Relaxed structures: Fm-3m LiF(100) on F-43m ZrCoBi(100)

5 cells of LiF(100) on 2 of ZrCoBi(100), with [031] along [001]; the film is strained by −1.7% and −1.7% in the plane and +1.4% along its normal. The learned potential PET-MAD placed the film on the substrate, for up to three pairs of terminations. DFT then relaxed up to 6 Å on each side of the interface, with the rest of the substrate held and the rest of the film rigid, and the same atoms of each slab alone.

The interface (16 Bi, 16 Co, 45 F, 45 Li and 16 Zr atoms), relaxed in r2SCAN+rVV10:
138
Lattice="4.361 4.361 0 -4.361 4.361 0 0 0 56" pbc="T T F"
Co 0.001 6.55 6.954
Bi 0.001 0.213 7.941
Bi 0.002 4.162 7.943
Zr -1.974 6.549 8.293
Zr 1.978 6.55 8.293
Co -2.178 4.366 9.698
Co 2.185 4.367 9.698
Zr 0.001 4.372 11.159
Zr 0 8.719 11.157
Bi -2.176 2.185 11.263
Bi 2.175 2.185 11.263
Co 0 2.18 12.753
Co 0 6.542 12.753
Bi 0 0 14.295
Zr -2.18 2.18 14.295
Zr 2.18 2.18 14.295
Bi 0 4.361 14.295
Co -2.18 4.361 15.837
Co 2.18 4.361 15.837
Zr 0 0 17.379
Bi -2.18 2.18 17.379
Bi 2.18 2.18 17.379
Zr 0 4.361 17.379
Co 0 2.18 18.921
Co 0 6.542 18.921
Bi 0 0 20.463
Zr -2.18 2.18 20.463
Zr 2.18 2.18 20.463
Bi 0 4.361 20.463
Co -2.18 4.361 22.005
Co 2.18 4.361 22.005
Zr 0 0 23.546
Bi -2.18 2.18 23.546
Bi 2.18 2.18 23.546
Zr 0 4.361 23.546
Co 0 2.18 25.088
Co 0 6.542 25.088
Bi -0.012 4.377 26.586
Bi -0.006 8.701 26.59
Zr -2.167 2.175 26.665
Zr 2.151 2.177 26.67
Co -2.183 4.357 28.142
Co 2.161 4.351 28.14
Zr -0.053 0.203 29.592
Zr -0.006 4.137 29.585
Bi 1.939 6.55 29.845
Bi -1.999 6.514 29.861
Co -0.036 2.122 30.961
F -0.098 2.045 32.992
F 0.736 4.638 33.047
Li 2.451 5.521 33.045
Li 1.689 2.92 33.079
F 3.399 3.809 33.08
Li -0.114 6.402 33.064
F -2.732 2.908 33.181
Li -1.028 3.814 33.175
Li -3.559 4.627 33.191
F -1.852 5.52 33.183
Li -0.115 2.034 35.15
Li -2.735 2.892 35.124
F 1.622 2.913 35.105
F -0.976 3.765 35.131
Li 3.376 3.776 35.093
F -3.61 4.665 35.13
Li 0.761 4.657 35.122
Li -1.848 5.535 35.127
F 2.514 5.518 35.106
F -0.113 6.397 35.136
F -0.115 2.032 37.133
F -2.73 2.902 37.128
Li 1.632 2.907 37.125
Li -0.987 3.777 37.131
F 3.371 3.776 37.129
Li -3.605 4.645 37.132
F 0.759 4.648 37.123
F -1.861 5.521 37.128
Li 2.503 5.516 37.123
Li -0.115 6.395 37.123
Li -0.118 2.028 39.142
Li -2.735 2.9 39.142
F 1.626 2.9 39.142
F -0.99 3.773 39.142
Li 3.371 3.773 39.142
F -3.607 4.645 39.142
Li 0.754 4.645 39.142
Li -1.863 5.517 39.142
F 2.498 5.517 39.142
F -0.118 6.389 39.142
F -0.118 2.028 41.153
F -2.735 2.9 41.153
Li 1.626 2.9 41.153
Li -0.99 3.773 41.153
F 3.371 3.773 41.153
Li -3.607 4.645 41.153
F 0.754 4.645 41.153
F -1.863 5.517 41.153
Li 2.498 5.517 41.153
Li -0.118 6.389 41.153
Li -0.118 2.028 43.163
Li -2.735 2.9 43.163
F 1.626 2.9 43.163
F -0.99 3.773 43.163
Li 3.371 3.773 43.163
F -3.607 4.645 43.163
Li 0.754 4.645 43.163
Li -1.863 5.517 43.163
F 2.498 5.517 43.163
F -0.118 6.389 43.163
F -0.118 2.028 45.174
F -2.735 2.9 45.174
Li 1.626 2.9 45.174
Li -0.99 3.773 45.174
F 3.371 3.773 45.174
Li -3.607 4.645 45.174
F 0.754 4.645 45.174
F -1.863 5.517 45.174
Li 2.498 5.517 45.174
Li -0.118 6.389 45.174
Li -0.115 2.029 47.196
Li -2.731 2.901 47.196
F 1.629 2.901 47.188
F -0.988 3.773 47.188
Li 3.374 3.774 47.196
F -3.604 4.645 47.188
Li 0.757 4.646 47.196
Li -1.859 5.518 47.196
F 2.501 5.517 47.188
F -0.116 6.389 47.188
F -0.114 2.029 49.235
F -2.731 2.901 49.235
Li 1.628 2.9 49.153
Li -0.988 3.772 49.153
F 3.375 3.773 49.235
Li -3.605 4.644 49.153
F 0.758 4.645 49.235
F -1.859 5.518 49.235
Li 2.501 5.516 49.153
Li -0.116 6.388 49.153

The strained slab of Fm-3m LiF(100) alone (45 F and 45 Li atoms), relaxed in r2SCAN+rVV10:
90
Lattice="4.361 4.361 0 -4.361 4.361 0 0 0 30.24" pbc="T T F"
F -0.342 2.058 7.051
Li 1.403 2.929 7.11
Li -1.215 3.801 7.111
F 3.147 3.802 7.052
Li -3.831 4.673 7.111
F 0.531 4.674 7.052
F -2.086 5.546 7.052
Li 2.275 5.544 7.111
Li -0.342 6.419 7.112
F 1.403 7.291 7.052
Li -0.343 2.058 9.075
F 1.403 2.93 9.086
F -1.214 3.802 9.086
Li 3.147 3.802 9.078
F -3.831 4.675 9.086
Li 0.53 4.674 9.073
Li -2.088 5.547 9.074
F 2.275 5.547 9.086
F -0.342 6.419 9.086
Li 1.402 7.291 9.074
F -0.343 2.058 11.098
Li 1.4 2.929 11.098
Li -1.216 3.803 11.098
F 3.146 3.803 11.098
Li -3.833 4.675 11.098
F 0.529 4.675 11.098
F -2.087 5.548 11.098
Li 2.271 5.547 11.098
Li -0.343 6.419 11.097
F 1.402 7.292 11.098
Li -0.344 2.059 13.111
F 1.401 2.931 13.111
F -1.216 3.803 13.111
Li 3.145 3.803 13.111
F -3.833 4.676 13.111
Li 0.528 4.676 13.111
Li -2.088 5.548 13.111
F 2.273 5.548 13.111
F -0.344 6.42 13.111
Li 1.401 7.292 13.111
F -0.344 2.059 15.121
Li 1.401 2.931 15.121
Li -1.216 3.803 15.121
F 3.145 3.803 15.121
Li -3.833 4.676 15.121
F 0.528 4.676 15.121
F -2.088 5.548 15.121
Li 2.273 5.548 15.121
Li -0.344 6.42 15.121
F 1.401 7.292 15.121
Li -0.344 2.059 17.132
F 1.401 2.931 17.132
F -1.216 3.803 17.132
Li 3.145 3.803 17.132
F -3.833 4.676 17.132
Li 0.528 4.676 17.132
Li -2.088 5.548 17.132
F 2.273 5.548 17.132
F -0.344 6.42 17.132
Li 1.401 7.292 17.132
F -0.344 2.059 19.142
Li 1.401 2.931 19.142
Li -1.216 3.803 19.142
F 3.145 3.803 19.142
Li -3.833 4.676 19.142
F 0.528 4.676 19.142
F -2.088 5.548 19.142
Li 2.273 5.548 19.142
Li -0.344 6.42 19.142
F 1.401 7.292 19.142
Li -0.34 2.06 21.165
F 1.403 2.931 21.157
F -1.213 3.804 21.157
Li 3.148 3.804 21.165
F -3.83 4.676 21.157
Li 0.532 4.677 21.165
Li -2.085 5.549 21.165
F 2.275 5.548 21.157
F -0.341 6.42 21.157
Li 1.404 7.293 21.165
Li 1.403 2.93 23.122
Li -1.214 3.803 23.122
Li -3.831 4.675 23.122
Li 2.275 5.547 23.122
Li -0.342 6.419 23.122
F -0.34 2.06 23.204
F 3.149 3.804 23.204
F 0.532 4.676 23.204
F -2.084 5.548 23.204
F 1.405 7.293 23.204
